Relaxed structures from a DFT study of interstitial H next to interstitial N in AlN (P63mc)

They can include metastable forms and reference structures, such as a clean host or a free molecule. Learned potentials proposed many of the starting structures, and made any amorphous part.

A periodic cell (Al150HN151, charge +1, net moment 1 μB), relaxed in r2SCAN:
302
Lattice="15.5355 0 0 -7.7677 13.4541 0 0 0 14.9367" pbc="T T T"
Al 3.107 1.794 -0.001
Al 1.555 4.481 -0.001
Al 4.659 4.482 -0.001
Al 3.106 7.168 0.002
Al -4.662 9.87 -0.001
Al -1.554 9.863 -0.001
Al 4.66 9.86 0.001
Al 7.765 9.869 0
Al 6.211 12.562 0
H 1.897 13.217 1.336
N 2.911 13.085 1.458
N -0.001 1.786 1.899
N 3.108 1.789 1.899
N 6.218 1.786 1.9
N 9.288 1.879 1.88
N 12.475 1.869 1.878
N -1.538 4.5 1.891
N 1.556 4.471 1.898
N 4.659 4.473 1.898
N 7.75 4.505 1.892
N 10.876 4.502 1.895
N -0.01 7.139 1.895
N 3.107 7.15 1.903
N -3.106 7.181 1.899
N 6.217 7.153 1.897
N 9.318 7.182 1.899
N 1.508 9.754 1.901
N 4.69 9.788 1.905
N -4.662 9.87 1.9
N -1.554 9.863 1.906
N 7.766 9.866 1.905
N 0.038 12.537 1.914
N 6.196 12.548 1.91
N -6.213 12.558 1.899
N -3.105 12.558 1.898
N 3.078 12.011 2.262
Al 1.556 0.897 2.49
Al 4.658 0.897 2.491
Al 7.765 0.911 2.503
Al 13.983 0.902 2.494
Al 10.898 1.195 2.513
Al 0.003 3.584 2.486
Al 3.107 3.58 2.489
Al 6.212 3.587 2.487
Al 12.454 3.647 2.487
Al 9.297 3.652 2.488
Al -1.559 6.275 2.491
Al 1.551 6.259 2.49
Al 4.663 6.262 2.49
Al 7.768 6.283 2.491
Al 10.874 6.296 2.488
Al -0.041 8.898 2.498
Al 3.106 8.928 2.501
Al 6.242 8.92 2.498
Al -3.115 8.971 2.492
Al 9.324 8.973 2.492
Al -4.661 11.661 2.49
Al -1.574 11.657 2.492
Al 7.786 11.66 2.493
Al 4.824 11.498 2.608
Al 1.361 11.423 2.659
N 1.553 0.894 4.389
N 4.661 0.893 4.39
N 7.77 0.888 4.397
N 10.876 0.885 4.356
N 13.979 0.889 4.393
N -0.003 3.583 4.386
N 3.107 3.582 4.389
N 6.217 3.583 4.387
N 9.322 3.587 4.387
N 12.425 3.584 4.386
N -1.56 6.272 4.391
N 1.55 6.27 4.391
N 4.663 6.27 4.391
N 7.771 6.275 4.391
N 10.873 6.28 4.387
N -3.11 8.968 4.391
N -0.01 8.95 4.4
N 3.104 8.96 4.405
N 6.219 8.955 4.399
N 9.321 8.969 4.39
N -4.661 11.659 4.388
N -1.558 11.657 4.391
N 7.771 11.658 4.392
N 1.504 11.612 4.496
N 4.698 11.623 4.467
Al 0.003 1.793 4.979
Al 3.107 1.791 4.981
Al 6.209 1.794 4.982
Al 9.314 1.794 4.988
Al 12.438 1.793 4.991
Al -1.552 4.481 4.982
Al 1.553 4.476 4.98
Al 4.66 4.477 4.98
Al 7.764 4.484 4.982
Al 10.874 4.49 4.979
Al -3.109 7.175 4.982
Al -0.006 7.156 4.99
Al 3.107 7.156 4.985
Al 6.217 7.161 4.988
Al 9.321 7.176 4.981
Al 1.543 9.811 5.046
Al 4.667 9.825 5.027
Al -4.662 9.866 4.982
Al -1.56 9.86 4.988
Al 7.77 9.861 4.986
Al 3.106 12.529 4.972
Al -6.21 12.556 4.983
Al -3.114 12.556 4.984
Al -0.03 12.558 5.028
Al 6.237 12.557 5.017
N 0 1.792 6.876
N 3.107 1.79 6.879
N 6.212 1.793 6.878
N 9.324 1.79 6.88
N 12.424 1.789 6.881
N -1.554 4.481 6.877
N 1.553 4.48 6.879
N 4.66 4.48 6.879
N 7.766 4.483 6.878
N 10.874 4.487 6.873
N -3.108 7.175 6.879
N -0.002 7.168 6.886
N 3.106 7.165 6.884
N 6.213 7.17 6.884
N 9.32 7.176 6.879
N 1.552 9.846 6.924
N -4.662 9.866 6.881
N -1.555 9.864 6.885
N 4.659 9.851 6.912
N 7.767 9.865 6.884
N -6.214 12.555 6.881
N -3.109 12.555 6.881
N -0.01 12.558 6.911
N 3.106 12.555 6.876
N 6.22 12.557 6.903
Al 1.554 0.895 7.47
Al 4.659 0.895 7.471
Al 7.761 0.901 7.475
Al 10.874 0.891 7.477
Al 13.988 0.899 7.473
Al 0.001 3.585 7.469
Al 3.106 3.584 7.47
Al 6.212 3.587 7.47
Al 9.321 3.593 7.463
Al 12.427 3.592 7.463
Al -1.557 6.275 7.471
Al 1.552 6.27 7.474
Al 4.661 6.271 7.474
Al 7.769 6.277 7.47
Al 10.874 6.281 7.468
Al 3.108 8.949 7.495
Al -3.111 8.968 7.472
Al -0.012 8.956 7.488
Al 6.222 8.96 7.482
Al 9.322 8.969 7.472
Al -4.662 11.659 7.473
Al -1.564 11.655 7.484
Al 1.552 11.655 7.477
Al 4.66 11.656 7.476
Al 7.775 11.656 7.479
N 1.554 0.896 9.369
N 4.66 0.896 9.37
N 7.761 0.901 9.366
N 10.874 0.898 9.381
N 13.987 0.9 9.364
N 0 3.588 9.367
N 3.107 3.586 9.369
N 6.212 3.588 9.368
N 9.32 3.598 9.357
N 12.428 3.597 9.357
N -1.555 6.28 9.368
N 1.553 6.276 9.372
N 4.66 6.276 9.372
N 7.767 6.282 9.367
N 10.874 6.284 9.365
N -3.11 8.971 9.37
N -0.008 8.965 9.379
N 3.108 8.96 9.384
N 6.219 8.967 9.376
N 9.321 8.972 9.37
N -4.662 11.661 9.372
N -1.559 11.658 9.377
N 1.556 11.661 9.384
N 4.657 11.662 9.382
N 7.772 11.658 9.374
Al 9.307 1.809 9.936
Al 12.441 1.808 9.936
Al 10.874 4.492 9.948
Al -0.009 12.561 9.95
Al 6.222 12.561 9.949
Al 0.004 1.797 9.958
Al 3.106 1.794 9.959
Al 6.208 1.797 9.96
Al -1.551 4.488 9.953
Al 1.554 4.483 9.959
Al 4.659 4.483 9.96
Al 7.763 4.49 9.952
Al -3.108 7.178 9.957
Al -0.001 7.171 9.962
Al 3.107 7.167 9.967
Al 6.213 7.173 9.961
Al 9.32 7.179 9.957
Al -4.662 9.867 9.96
Al -1.559 9.864 9.965
Al 1.551 9.856 9.954
Al 4.662 9.858 9.955
Al 7.77 9.866 9.964
Al -6.213 12.558 9.962
Al -3.111 12.558 9.963
Al 3.107 12.558 9.969
N 9.295 1.822 11.825
N 12.451 1.82 11.824
N 7.758 4.497 11.85
N 10.875 4.496 11.846
N 6.224 12.565 11.848
N 0.003 1.797 11.858
N 3.107 1.795 11.859
N 6.21 1.797 11.86
N -1.547 4.494 11.851
N 1.554 4.484 11.858
N 4.659 4.485 11.859
N -3.107 7.181 11.856
N 0.001 7.174 11.859
N 3.106 7.173 11.865
N 6.21 7.177 11.859
N 9.319 7.182 11.856
N -4.662 9.87 11.86
N -1.555 9.869 11.863
N 1.552 9.856 11.851
N 4.661 9.859 11.853
N 7.767 9.871 11.863
N -6.213 12.56 11.862
N -3.11 12.56 11.863
N -0.01 12.564 11.85
N 3.109 12.571 11.902
Al 1.555 0.9 12.448
Al 4.658 0.9 12.448
Al 7.764 0.904 12.436
Al 13.985 0.905 12.436
Al 10.873 0.973 12.352
Al 0.001 3.591 12.444
Al 3.107 3.588 12.447
Al 6.212 3.592 12.444
Al 9.314 3.614 12.427
Al 12.433 3.609 12.432
Al -1.554 6.284 12.443
Al 1.553 6.276 12.449
Al 4.66 6.277 12.449
Al 7.765 6.287 12.443
Al 10.874 6.289 12.442
Al -3.11 8.972 12.448
Al -0.005 8.964 12.445
Al 3.106 8.965 12.447
Al 6.217 8.966 12.447
Al 9.321 8.974 12.448
Al 1.523 11.642 12.407
Al 4.695 11.644 12.407
Al -4.662 11.662 12.449
Al -1.561 11.661 12.445
Al 7.773 11.664 12.449
N 10.87 1.015 14.22
N 1.552 0.899 14.348
N 4.663 0.898 14.349
N 7.778 0.896 14.349
N 13.973 0.9 14.344
N -0.001 3.589 14.345
N 3.107 3.586 14.346
N 6.216 3.588 14.346
N 9.313 3.632 14.327
N 12.433 3.62 14.332
N -1.555 6.288 14.341
N 1.553 6.276 14.349
N 4.66 6.277 14.349
N 7.765 6.293 14.341
N 10.874 6.296 14.342
N -3.108 8.976 14.349
N -0.002 8.969 14.344
N 6.213 8.973 14.346
N 9.319 8.978 14.349
N -4.662 11.664 14.349
N 1.552 11.654 14.311
N 4.674 11.657 14.32
N 3.107 8.97 14.353
N -1.552 11.661 14.352
N 7.762 11.666 14.354
Al 3.127 12.638 14.535
Al -0.001 1.796 14.934
Al 6.214 1.796 14.935
Al 12.433 1.833 14.9
Al 9.311 1.854 14.889
Al -1.547 4.5 14.927
Al 7.757 4.507 14.928
Al 10.876 4.508 14.924
Al -3.106 7.183 14.933
Al 0 7.172 14.931
Al 6.211 7.177 14.933
Al 9.318 7.185 14.933
Al 1.551 9.857 14.934
Al -0.001 12.548 14.919
Al -6.214 12.561 14.934
Al -3.11 12.56 14.933

A periodic cell (Al150HN151), relaxed in r2SCAN:
302
Lattice="15.5355 0 0 -7.7677 13.4541 0 0 0 14.9367" pbc="T T T"
Al -0.011 1.79 0
Al 3.106 1.793 0.001
Al 6.222 1.79 0.001
Al -1.554 4.488 0
Al 1.552 4.481 0.002
Al 4.66 4.482 0.002
Al 7.763 4.496 0.001
Al -3.106 7.179 0.001
Al 0 7.173 -0.001
Al 3.106 7.175 0.002
Al 6.212 7.176 0
Al 9.32 7.18 0
Al -4.661 9.869 0.002
Al -1.551 9.864 0
Al 7.765 9.868 0
Al -6.216 12.558 0
Al -3.106 12.559 0
Al 6.202 12.554 -0.001
H 1.939 13.228 1.17
N 2.947 13.093 1.269
N -0.005 1.785 1.901
N 3.107 1.79 1.901
N 6.218 1.787 1.903
N 9.303 1.848 1.912
N 12.448 1.827 1.904
N -1.548 4.491 1.899
N 1.553 4.477 1.901
N 4.659 4.479 1.901
N 7.758 4.499 1.9
N 10.875 4.497 1.902
N -3.106 7.181 1.901
N -0.004 7.159 1.898
N 3.106 7.169 1.904
N 6.215 7.165 1.899
N 9.32 7.181 1.901
N 1.533 9.825 1.899
N 4.679 9.832 1.897
N -4.66 9.869 1.901
N -1.551 9.866 1.904
N 7.767 9.866 1.903
N 0.043 12.542 1.912
N 6.192 12.544 1.907
N -6.215 12.557 1.9
N -3.101 12.557 1.9
Al 1.552 0.896 2.489
Al 4.661 0.897 2.491
Al 7.776 0.908 2.506
Al 13.972 0.895 2.497
Al 10.895 0.988 2.545
Al -0.003 3.583 2.488
Al 3.106 3.583 2.49
Al 6.215 3.587 2.488
Al 9.31 3.619 2.499
Al 12.436 3.608 2.494
Al -1.556 6.276 2.49
Al 1.553 6.27 2.49
Al 4.66 6.272 2.489
Al 7.767 6.283 2.492
Al 10.875 6.288 2.49
Al -0.014 8.937 2.494
Al 6.226 8.945 2.494
Al -3.108 8.972 2.492
Al 3.108 8.962 2.498
Al 9.323 8.973 2.491
Al -4.659 11.661 2.49
Al -1.553 11.662 2.492
Al 7.771 11.661 2.492
N 3.099 12.339 2.512
Al 4.748 11.56 2.614
Al 1.462 11.522 2.665
N 1.553 0.896 4.389
N 4.659 0.896 4.39
N 7.769 0.893 4.407
N 13.978 0.892 4.401
N 10.874 0.961 4.44
N -0.001 3.586 4.388
N 3.106 3.584 4.39
N 6.213 3.587 4.389
N 9.314 3.606 4.4
N 12.432 3.601 4.395
N -1.557 6.278 4.39
N 1.551 6.272 4.391
N 4.661 6.273 4.39
N 7.768 6.282 4.391
N 10.874 6.286 4.39
N -3.109 8.971 4.391
N -0.008 8.952 4.397
N 3.104 8.964 4.405
N 6.218 8.956 4.396
N 9.322 8.971 4.391
N -4.661 11.66 4.389
N -1.563 11.66 4.393
N 7.774 11.66 4.393
N 1.482 11.603 4.527
N 4.715 11.612 4.493
Al 3.102 12.56 4.89
Al 0.001 1.793 4.978
Al 3.106 1.792 4.98
Al 6.21 1.796 4.981
Al 9.312 1.816 5.002
Al 12.437 1.813 5.004
Al -1.551 4.488 4.981
Al 1.553 4.479 4.98
Al 4.659 4.48 4.98
Al 7.761 4.492 4.983
Al 10.875 4.493 4.98
Al -3.108 7.177 4.98
Al -0.005 7.163 4.984
Al 3.106 7.164 4.981
Al 6.215 7.167 4.984
Al 9.32 7.178 4.98
Al 1.541 9.821 5.044
Al 4.668 9.833 5.028
Al -4.661 9.867 4.98
Al -1.555 9.864 4.983
Al 7.767 9.865 4.981
Al -6.211 12.557 4.98
Al -3.114 12.557 4.981
Al -0.031 12.558 5.03
Al 6.234 12.556 5.018
N 0.005 1.796 6.877
N 3.106 1.793 6.88
N 6.206 1.798 6.878
N 9.311 1.803 6.897
N 12.436 1.802 6.898
N -1.55 4.487 6.879
N 1.553 4.481 6.88
N 4.658 4.482 6.88
N 7.761 4.489 6.88
N 10.874 4.492 6.877
N -3.107 7.177 6.88
N -0.002 7.168 6.883
N 3.106 7.163 6.881
N 6.213 7.171 6.883
N 9.32 7.177 6.88
N 1.551 9.84 6.926
N 4.66 9.845 6.915
N -4.662 9.867 6.88
N -1.556 9.865 6.882
N 7.768 9.865 6.881
N -6.212 12.557 6.88
N -3.112 12.557 6.881
N -0.019 12.563 6.916
N 3.105 12.56 6.852
N 6.227 12.561 6.907
Al 1.558 11.661 7.449
Al 4.652 11.662 7.45
Al 1.554 0.897 7.47
Al 4.657 0.897 7.471
Al 7.756 0.905 7.473
Al 10.873 0.89 7.451
Al 13.991 0.902 7.47
Al 0 3.588 7.469
Al 3.106 3.586 7.47
Al 6.211 3.589 7.47
Al 9.319 3.6 7.465
Al 12.429 3.599 7.466
Al -1.556 6.277 7.472
Al 1.552 6.272 7.472
Al 4.66 6.273 7.472
Al 7.767 6.28 7.471
Al 10.874 6.283 7.469
Al 3.108 8.948 7.488
Al -3.11 8.969 7.471
Al -0.012 8.958 7.483
Al 6.222 8.961 7.479
Al 9.322 8.97 7.471
Al -4.662 11.66 7.472
Al -1.566 11.656 7.48
Al 7.775 11.656 7.476
N 1.554 0.896 9.37
N 4.658 0.897 9.371
N 7.754 0.902 9.361
N 10.873 0.899 9.367
N 13.993 0.901 9.36
N 0 3.588 9.369
N 3.106 3.587 9.371
N 6.212 3.589 9.37
N 9.319 3.605 9.357
N 12.428 3.603 9.358
N -1.556 6.28 9.37
N 1.552 6.275 9.372
N 4.661 6.275 9.372
N 7.768 6.282 9.369
N 10.874 6.285 9.368
N -3.11 8.97 9.371
N -0.012 8.962 9.374
N 3.108 8.955 9.375
N 6.223 8.964 9.372
N 9.323 8.97 9.37
N -4.662 11.66 9.371
N -1.565 11.655 9.373
N 1.554 11.66 9.368
N 4.659 11.66 9.366
N 7.776 11.655 9.37
Al 9.305 1.809 9.919
Al 12.441 1.807 9.92
Al 1.55 9.854 9.935
Al 4.663 9.856 9.937
Al -0.01 12.562 9.933
Al 3.107 12.557 9.946
Al 6.223 12.561 9.934
Al 0.003 1.796 9.96
Al 3.106 1.794 9.961
Al 6.208 1.797 9.961
Al -1.553 4.488 9.958
Al 1.553 4.482 9.961
Al 4.659 4.483 9.961
Al 7.764 4.49 9.956
Al 10.874 4.491 9.953
Al -3.108 7.177 9.96
Al -0.002 7.17 9.963
Al 3.106 7.166 9.965
Al 6.214 7.172 9.961
Al 9.321 7.178 9.959
Al -4.662 9.867 9.961
Al -1.559 9.864 9.964
Al 7.771 9.865 9.962
Al -6.212 12.558 9.962
Al -3.112 12.558 9.963
N 9.289 1.822 11.802
N 12.455 1.819 11.804
N 1.55 9.844 11.827
N 4.664 9.847 11.832
N -0.017 12.565 11.83
N 6.231 12.565 11.83
N 0.003 1.795 11.86
N 3.106 1.794 11.861
N 6.209 1.796 11.861
N -1.55 4.49 11.857
N 1.553 4.482 11.861
N 4.659 4.483 11.861
N 7.76 4.493 11.854
N 10.875 4.49 11.852
N -3.107 7.178 11.859
N 0 7.171 11.861
N 3.106 7.168 11.863
N 6.212 7.173 11.859
N 9.32 7.179 11.859
N -4.661 9.868 11.861
N -1.555 9.867 11.862
N 7.768 9.868 11.861
N -6.211 12.559 11.861
N -3.111 12.559 11.862
N 3.11 12.561 11.879
Al 10.87 0.973 12.322
Al 7.769 0.901 12.433
Al 13.978 0.901 12.434
Al -0.001 3.588 12.449
Al 3.106 3.587 12.45
Al 6.213 3.589 12.449
Al 9.314 3.601 12.435
Al 12.432 3.596 12.441
Al -1.555 6.28 12.449
Al 7.767 6.282 12.448
Al 10.874 6.282 12.447
Al -0.002 8.963 12.444
Al 3.106 8.965 12.437
Al 6.216 8.964 12.444
Al 1.515 11.633 12.373
Al 4.704 11.635 12.376
Al -1.558 11.662 12.443
Al 7.772 11.663 12.447
Al 1.553 0.898 12.45
Al 4.659 0.899 12.451
Al 1.553 6.275 12.451
Al 4.66 6.275 12.451
Al -3.108 8.97 12.451
Al 9.321 8.971 12.45
Al -4.661 11.661 12.451
N 10.864 1.015 14.164
N 7.782 0.893 14.345
N 13.966 0.893 14.341
N -0.003 3.585 14.349
N 3.106 3.586 14.349
N 9.313 3.616 14.336
N 12.43 3.601 14.342
N -1.554 6.282 14.347
N 7.766 6.287 14.346
N 10.875 6.288 14.347
N 0 8.967 14.345
N 3.107 8.971 14.343
N 6.214 8.968 14.344
N 9.321 8.974 14.35
N 1.531 11.633 14.252
N 4.696 11.636 14.27
N -1.553 11.661 14.348
N 1.55 0.898 14.35
N 4.663 0.898 14.351
N 6.215 3.586 14.35
N 1.554 6.276 14.351
N 4.66 6.277 14.351
N -3.107 8.973 14.35
N -4.661 11.663 14.351
N 7.764 11.664 14.35
Al 3.132 12.602 14.465
Al 9.332 1.829 14.914
Al 12.405 1.799 14.922
Al 10.875 4.495 14.934
Al 1.554 9.872 14.928
Al 4.661 9.867 14.931
Al 0.01 12.542 14.918

A periodic cell (Al150HN151, charge -2), relaxed in r2SCAN:
302
Lattice="15.5355 0 0 -7.7677 13.4541 0 0 0 14.9367" pbc="T T T"
Al 0.002 1.78 0.013
Al 3.099 1.786 0.009
Al 6.212 1.794 0.003
Al 9.323 1.792 0.001
Al 12.432 1.79 0.003
Al -1.552 4.48 0.009
Al 1.552 4.481 0.011
Al 4.659 4.485 0.007
Al 7.766 4.487 0.003
Al 10.877 4.483 0.002
Al -3.107 7.177 0.008
Al 0.001 7.175 0.009
Al 3.11 7.178 0.011
Al 6.217 7.186 0.009
Al -1.555 9.865 0.008
Al 1.558 9.867 0.009
Al 4.674 9.871 0.013
Al 0.002 12.556 0.002
Al 3.112 12.555 0.003
N 7.796 9.847 1.823
N -6.183 12.542 1.823
N 6.165 12.585 1.833
N 0.004 1.78 1.912
N 3.103 1.787 1.9
N 6.215 1.798 1.898
N 9.317 1.796 1.897
N 12.42 1.801 1.893
N -1.553 4.483 1.907
N 1.552 4.483 1.908
N 4.659 4.485 1.901
N 7.765 4.481 1.898
N 10.874 4.482 1.896
N 9.324 7.15 1.87
N -3.108 7.178 1.906
N 0 7.175 1.906
N 3.107 7.177 1.908
N 6.218 7.182 1.9
N -4.656 9.863 1.877
N -1.557 9.865 1.906
N 1.555 9.866 1.907
N 4.675 9.869 1.912
N -3.084 12.567 1.87
N 0.002 12.559 1.896
N 3.097 12.561 1.893
Al 1.546 0.842 2.539
Al 4.657 0.897 2.489
Al 7.766 0.898 2.489
Al 10.875 0.897 2.491
Al 13.98 0.883 2.516
Al 0.001 3.57 2.505
Al 3.105 3.577 2.496
Al 6.212 3.589 2.492
Al 9.32 3.589 2.489
Al 12.425 3.583 2.495
Al -1.557 6.279 2.499
Al 1.555 6.278 2.499
Al 4.668 6.285 2.496
Al 7.765 6.281 2.489
Al 10.872 6.276 2.488
Al -3.126 8.98 2.516
Al -0.002 8.972 2.499
Al 3.122 8.977 2.505
Al 6.258 9.003 2.539
Al 9.316 8.955 2.455
Al -4.651 11.672 2.455
Al -1.553 11.664 2.488
Al 1.556 11.665 2.495
Al 4.672 11.669 2.516
Al 7.728 11.683 2.473
N 7.104 11.148 4.173
N 7.879 12.491 4.173
N 9.331 8.845 4.323
N -4.548 11.714 4.323
N 4.689 0.919 4.393
N 7.763 0.901 4.392
N 10.835 0.92 4.394
N 1.639 0.979 4.424
N 13.881 0.993 4.4
N -0.005 3.586 4.4
N 3.119 3.613 4.393
N 6.214 3.588 4.395
N 9.315 3.589 4.392
N 12.407 3.616 4.393
N 7.762 6.242 4.393
N -1.563 6.287 4.397
N 1.548 6.282 4.398
N 4.644 6.255 4.393
N 10.88 6.259 4.387
N 6.185 8.854 4.424
N -3.153 8.995 4.411
N -0.013 8.972 4.397
N 3.105 8.974 4.4
N -1.534 11.665 4.387
N 1.518 11.664 4.393
N 4.527 11.699 4.4
Al 6.166 12.585 4.924
Al -0.002 1.744 4.962
Al 3.142 1.831 4.994
Al 6.222 1.802 4.985
Al 9.304 1.804 4.984
Al 12.377 1.832 4.991
Al -1.559 4.483 4.976
Al 1.549 4.479 4.978
Al 4.66 4.485 4.985
Al 7.764 4.473 4.985
Al 10.867 4.489 4.983
Al 6.2 7.126 4.994
Al 9.323 7.132 4.97
Al -3.127 7.199 4.976
Al -0.007 7.179 4.98
Al 3.11 7.181 4.978
Al 7.833 9.766 5.048
Al -1.584 9.871 4.976
Al 1.552 9.871 4.976
Al 4.703 9.892 4.962
Al -4.807 9.95 4.992
Al -6.095 12.551 5.048
Al -3.068 12.577 4.97
Al -0.008 12.561 4.983
Al 3.048 12.582 4.991
H 9.153 10.86 5.423
N -0.002 1.798 6.88
N 3.13 1.818 6.901
N 6.22 1.798 6.888
N 9.312 1.799 6.887
N 12.409 1.803 6.896
N -1.56 4.488 6.881
N 1.553 4.488 6.884
N 4.662 4.483 6.889
N 7.767 4.477 6.888
N 10.869 4.483 6.887
N 6.205 7.143 6.901
N -3.11 7.174 6.882
N -0.003 7.177 6.883
N 3.104 7.174 6.884
N 9.321 7.161 6.883
N -4.66 9.865 6.913
N -1.554 9.87 6.882
N 1.548 9.87 6.881
N 4.656 9.865 6.88
N -3.095 12.564 6.883
N -0.002 12.562 6.887
N 3.089 12.569 6.896
N 6.221 12.553 6.855
N 7.745 9.806 6.965
N -6.173 12.607 6.965
Al 13.982 0.89 7.44
Al 7.787 11.649 7.432
Al 4.667 11.663 7.44
Al 1.562 0.93 7.477
Al 4.665 0.9 7.475
Al 7.766 0.898 7.475
Al 10.866 0.901 7.476
Al -0.005 3.586 7.456
Al 3.109 3.598 7.478
Al 6.212 3.588 7.476
Al 9.319 3.588 7.475
Al 12.426 3.59 7.473
Al -1.558 6.279 7.464
Al 1.55 6.28 7.468
Al 4.652 6.271 7.478
Al 7.766 6.273 7.475
Al 10.874 6.277 7.47
Al 6.19 8.945 7.477
Al -3.111 8.971 7.459
Al -0.003 8.972 7.464
Al 3.106 8.974 7.456
Al 9.324 8.958 7.492
Al -4.649 11.663 7.492
Al -1.553 11.661 7.47
Al 1.55 11.661 7.473
N 1.556 0.919 9.382
N 4.665 0.9 9.376
N 7.768 0.898 9.376
N 10.869 0.9 9.375
N 13.98 0.899 9.354
N -0.002 3.594 9.364
N 3.106 3.597 9.378
N 6.212 3.589 9.377
N 9.32 3.587 9.376
N 12.429 3.592 9.373
N -1.553 6.279 9.368
N 1.551 6.28 9.372
N 4.652 6.274 9.378
N 7.767 6.273 9.376
N 10.877 6.275 9.372
N -3.099 8.964 9.368
N 0 8.968 9.368
N 3.1 8.968 9.364
N 6.196 8.956 9.382
N 9.33 8.957 9.389
N -4.646 11.659 9.389
N -1.549 11.66 9.372
N 1.55 11.658 9.373
N 4.658 11.661 9.354
N 7.768 11.66 9.355
Al -0.005 1.799 9.948
Al 12.43 1.792 9.948
Al 4.654 9.868 9.948
Al 7.762 9.863 9.932
Al -6.215 12.563 9.932
Al 3.109 12.556 9.948
Al 6.216 12.556 9.934
Al 3.109 1.801 9.961
Al 6.215 1.795 9.963
Al 9.321 1.794 9.964
Al -1.552 4.486 9.958
Al 1.549 4.486 9.96
Al 4.658 4.486 9.968
Al 7.767 4.483 9.963
Al 10.876 4.483 9.961
Al -3.105 7.175 9.956
Al -0.002 7.176 9.958
Al 3.103 7.178 9.96
Al 6.209 7.17 9.961
Al 9.322 7.168 9.962
Al -4.653 9.862 9.953
Al -1.552 9.864 9.956
Al 1.553 9.864 9.958
Al -3.1 12.56 9.962
Al 0.001 12.556 9.961
N -0.003 1.799 11.846
N 12.426 1.795 11.848
N -4.652 9.861 11.847
N 4.654 9.866 11.846
N 7.767 9.863 11.837
N -6.212 12.56 11.837
N 3.105 12.558 11.848
N 6.21 12.56 11.836
N 3.111 1.799 11.857
N 6.217 1.796 11.86
N 9.32 1.794 11.861
N -1.552 4.485 11.859
N 1.551 4.485 11.862
N 4.66 4.485 11.866
N 7.767 4.481 11.86
N 10.876 4.482 11.859
N -3.104 7.172 11.856
N 0 7.175 11.861
N 3.105 7.177 11.862
N 6.212 7.169 11.857
N 9.322 7.165 11.856
N -1.549 9.865 11.856
N 1.554 9.864 11.859
N -3.097 12.561 11.856
N 0.003 12.558 11.859
Al 1.551 0.898 12.432
Al 4.66 0.9 12.447
Al 10.878 0.895 12.443
Al 13.983 0.898 12.435
Al 12.43 3.585 12.447
Al 7.765 6.277 12.447
Al 10.878 6.276 12.447
Al -3.104 8.967 12.445
Al 6.212 8.97 12.432
Al 9.323 8.968 12.425
Al -4.658 11.659 12.425
Al -1.55 11.658 12.447
Al 1.557 11.66 12.447
Al 4.66 11.659 12.435
Al 7.767 11.661 12.421
Al 7.768 0.896 12.45
Al -0.001 3.584 12.454
Al 3.105 3.587 12.455
Al 6.213 3.588 12.453
Al 9.322 3.587 12.45
Al -1.553 6.277 12.453
Al 1.553 6.278 12.454
Al 4.66 6.28 12.455
Al 0.001 8.969 12.453
Al 3.11 8.972 12.454
N 1.553 0.901 14.323
N 4.661 0.901 14.34
N 7.767 0.897 14.347
N 10.875 0.897 14.34
N 13.982 0.907 14.323
N 6.213 3.588 14.348
N 9.321 3.588 14.347
N 12.43 3.588 14.344
N 7.764 6.276 14.34
N 10.882 6.274 14.341
N -3.1 8.965 14.34
N 6.21 8.968 14.323
N 9.333 8.96 14.312
N -4.647 11.654 14.312
N -1.546 11.656 14.341
N 1.554 11.659 14.344
N 4.652 11.655 14.323
N 7.764 11.662 14.308
N 0.001 3.583 14.353
N 3.106 3.587 14.352
N -1.551 6.276 14.352
N 1.554 6.278 14.353
N 4.66 6.279 14.352
N 0.003 8.968 14.352
N 3.111 8.971 14.353
Al 9.322 7.172 14.921
Al -4.66 9.866 14.922
Al 7.775 9.864 14.905
Al -6.209 12.552 14.905
Al -3.104 12.558 14.921
Al 6.205 12.562 14.913
